Relaxed structures from a DFT study of one Au atom on free-standing pristine hexagonal bilayer SiO2

They can include metastable forms and reference structures, such as a clean host or a free molecule. Learned potentials proposed many of the starting structures, and made any amorphous part.

A slab (AuO56Si28, net moment 1 μB), relaxed in r2SCAN+rVV10:
85
Lattice="13.1546 4.5569 0 -10.5236 9.1137 0 0 0 18" pbc="T T F"
O -1.351 2.292 5.927
O 1.279 2.266 5.927
O 3.911 2.292 5.928
O 6.541 2.266 5.928
O -0.013 4.557 5.928
O 5.249 4.557 5.928
O 10.51 4.557 5.927
O -6.613 6.822 5.928
O -3.982 6.849 5.928
O -1.351 6.822 5.928
O 1.279 6.849 5.928
O 3.91 6.822 5.928
O 6.541 6.849 5.928
O 9.172 6.822 5.928
O -7.906 9.114 5.928
O -2.644 9.114 5.928
O 2.618 9.114 5.928
O 7.88 9.114 5.928
O -1.351 11.405 5.928
O 1.28 11.379 5.927
O 3.911 11.406 5.927
Si 2.603 1.519 6.464
Si -0.029 3.038 6.464
Si 5.234 3.038 6.464
Si -5.29 6.076 6.464
Si -0.028 6.076 6.464
Si 5.233 6.076 6.464
Si 10.495 6.076 6.464
Si -7.921 7.595 6.464
Si -2.659 7.595 6.464
Si 2.603 7.595 6.464
Si 7.864 7.595 6.464
Si -2.659 10.633 6.464
Si 2.603 10.633 6.464
Si -0.028 12.152 6.464
O 2.602 1.519 8.075
O -0.029 3.038 8.075
O 5.234 3.038 8.076
O -5.29 6.076 8.076
O -0.028 6.076 8.076
O 5.233 6.076 8.076
O 10.495 6.075 8.075
O -7.921 7.595 8.075
O -2.659 7.595 8.076
O 2.603 7.595 8.076
O 7.864 7.595 8.076
O -2.659 10.633 8.076
O 2.603 10.633 8.075
O -0.028 12.152 8.075
Si 2.605 1.521 9.687
Si -0.029 3.041 9.687
Si 5.235 3.039 9.688
Si -5.289 6.076 9.688
Si -0.029 6.077 9.688
Si 5.233 6.076 9.687
Si 10.493 6.077 9.687
Si -7.919 7.594 9.687
Si -2.659 7.595 9.687
Si 2.603 7.594 9.688
Si 7.863 7.595 9.688
Si -2.66 10.632 9.688
Si 2.603 10.63 9.687
Si -0.03 12.15 9.687
O -1.347 2.283 10.222
O 1.29 2.284 10.223
O 3.919 2.28 10.224
O 6.549 2.279 10.224
O -0.029 4.558 10.224
O 5.235 4.557 10.224
O 10.489 4.557 10.223
O -6.604 6.836 10.224
O -3.974 6.834 10.224
O -1.343 6.837 10.224
O 1.287 6.835 10.224
O 3.917 6.834 10.224
O 6.548 6.837 10.224
O 9.178 6.835 10.224
O -7.915 9.114 10.222
O -2.661 9.114 10.224
O 2.603 9.113 10.224
O 7.864 9.114 10.224
O -1.344 11.391 10.224
O 1.285 11.387 10.222
O 3.921 11.388 10.222
Au 13.125 4.556 12.073

A slab (AuO56Si28, net moment 1 μB), relaxed in r2SCAN+rVV10:
85
Lattice="13.1546 4.5569 0 -10.5236 9.1137 0 0 0 18" pbc="T T F"
O -1.325 2.292 5.463
O 1.306 2.266 5.464
O 3.938 2.293 5.458
O -5.249 4.557 5.46
O 0.013 4.558 5.463
O 5.275 4.558 5.46
O 10.537 4.557 5.458
O -6.587 6.823 5.46
O -3.956 6.849 5.46
O -1.325 6.823 5.459
O 1.306 6.849 5.459
O 3.937 6.823 5.46
O 6.568 6.849 5.46
O 9.199 6.823 5.458
O -7.879 9.114 5.458
O -2.618 9.115 5.46
O 2.645 9.115 5.46
O -3.955 11.38 5.46
O -1.324 11.405 5.46
O 1.306 11.38 5.46
O 3.937 11.406 5.46
Si 2.631 1.519 5.995
Si -0.002 3.039 6
Si 5.26 3.039 5.996
Si -5.264 6.076 5.996
Si -0.002 6.078 5.996
Si 5.26 6.077 5.996
Si 10.521 6.076 5.996
Si -7.894 7.596 5.996
Si -2.633 7.596 5.996
Si 2.629 7.596 5.996
Si 7.891 7.595 5.996
Si -2.633 10.633 5.996
Si 2.63 10.634 5.996
Si -0.002 12.152 5.996
O 2.636 1.517 7.607
O -0.002 3.039 7.612
O 5.26 3.039 7.608
O -5.264 6.076 7.608
O -0.002 6.083 7.607
O 5.259 6.077 7.608
O 10.516 6.073 7.607
O -7.894 7.597 7.608
O -2.633 7.595 7.608
O 2.628 7.596 7.608
O 7.892 7.594 7.608
O -2.632 10.633 7.608
O 2.63 10.634 7.608
O -0.001 12.153 7.608
Si 2.636 1.517 9.218
Si -0.002 3.039 9.224
Si 5.262 3.04 9.219
Si -5.263 6.075 9.219
Si -0.002 6.083 9.219
Si 5.259 6.077 9.219
Si 10.516 6.073 9.218
Si -7.894 7.595 9.22
Si -2.635 7.596 9.22
Si 2.629 7.597 9.22
Si 7.89 7.595 9.22
Si -2.633 10.634 9.219
Si 2.63 10.634 9.22
Si -0.001 12.151 9.22
O 1.317 2.276 9.749
O -1.322 2.279 9.751
O 3.947 2.28 9.757
O 6.577 2.281 9.756
O -5.261 4.557 9.756
O 0 4.562 9.751
O 5.261 4.558 9.756
O 10.522 4.555 9.757
O -6.58 6.832 9.756
O -3.949 6.837 9.756
O -1.319 6.838 9.757
O 1.312 6.841 9.757
O 3.942 6.834 9.756
O 6.573 6.839 9.756
O 9.203 6.832 9.757
O -7.889 9.113 9.757
O -2.635 9.115 9.756
O 2.633 9.116 9.756
O -1.316 11.391 9.756
O 1.314 11.391 9.756
O 3.944 11.396 9.756
Au 0.053 2.987 12.542

A slab (AuO56Si28, net moment 1 μB), relaxed in r2SCAN+rVV10:
85
Lattice="13.1546 4.5569 0 -10.5236 9.1137 0 0 0 18" pbc="T T F"
O 3.942 2.293 6.839
O 0.005 4.56 6.84
O -6.577 6.831 6.844
O 9.199 6.828 6.84
O 2.644 9.113 6.841
O -1.319 11.391 6.838
O -1.327 2.293 6.853
O 1.313 2.279 6.854
O -5.257 4.557 6.856
O 5.273 4.559 6.853
O 10.518 4.555 6.852
O -3.948 6.837 6.854
O -1.319 6.833 6.853
O 1.31 6.845 6.855
O 3.939 6.824 6.852
O 6.569 6.846 6.852
O -7.872 9.117 6.857
O -2.631 9.113 6.853
O -3.95 11.388 6.853
O 1.308 11.377 6.854
O 3.948 11.396 6.856
Si 2.635 1.526 7.386
Si -0.003 3.044 7.385
Si 5.261 3.04 7.387
Si -5.263 6.076 7.391
Si -0.001 6.076 7.388
Si 5.26 6.077 7.389
Si 10.516 6.077 7.384
Si -7.887 7.596 7.388
Si -2.632 7.594 7.39
Si 2.631 7.597 7.388
Si 7.891 7.594 7.388
Si -2.632 10.632 7.387
Si 2.633 10.629 7.386
Si -0.005 12.147 7.384
O 2.666 1.545 9
O 5.254 3.037 8.999
O -0.003 3.081 8.998
Au 13.153 4.555 9
O -5.267 6.078 9.003
O -0.002 6.07 9
O 5.26 6.078 9.001
O 10.485 6.094 8.997
O -7.855 7.575 9.002
O -2.632 7.593 9.001
O 2.634 7.602 9
O 7.896 7.591 9.001
O -2.627 10.635 8.999
O 2.634 10.591 9
O -0.039 12.128 8.997
Si 2.634 1.524 10.613
Si -0.003 3.044 10.612
Si 5.26 3.039 10.612
Si -5.263 6.075 10.615
Si -0.002 6.076 10.612
Si 5.261 6.076 10.612
Si 10.517 6.076 10.611
Si -7.888 7.594 10.615
Si -2.633 7.594 10.612
Si 2.631 7.596 10.612
Si 7.892 7.593 10.613
Si -2.632 10.632 10.611
Si 2.632 10.628 10.613
Si -0.006 12.146 10.61
O -1.324 2.288 11.142
O 1.316 2.285 11.144
O 6.575 2.276 11.145
O -5.261 4.556 11.149
O 5.268 4.557 11.148
O 10.515 4.554 11.142
O -3.946 6.832 11.15
O -1.316 6.837 11.148
O 1.313 6.839 11.144
O 3.943 6.83 11.15
O 6.573 6.839 11.149
O -7.879 9.116 11.145
O -2.636 9.113 11.147
O 1.309 11.38 11.142
O 3.949 11.39 11.146
O 3.944 2.287 11.16
O 0 4.56 11.158
O -6.576 6.834 11.162
O 9.203 6.831 11.158
O 2.636 9.112 11.159
O -1.319 11.389 11.157
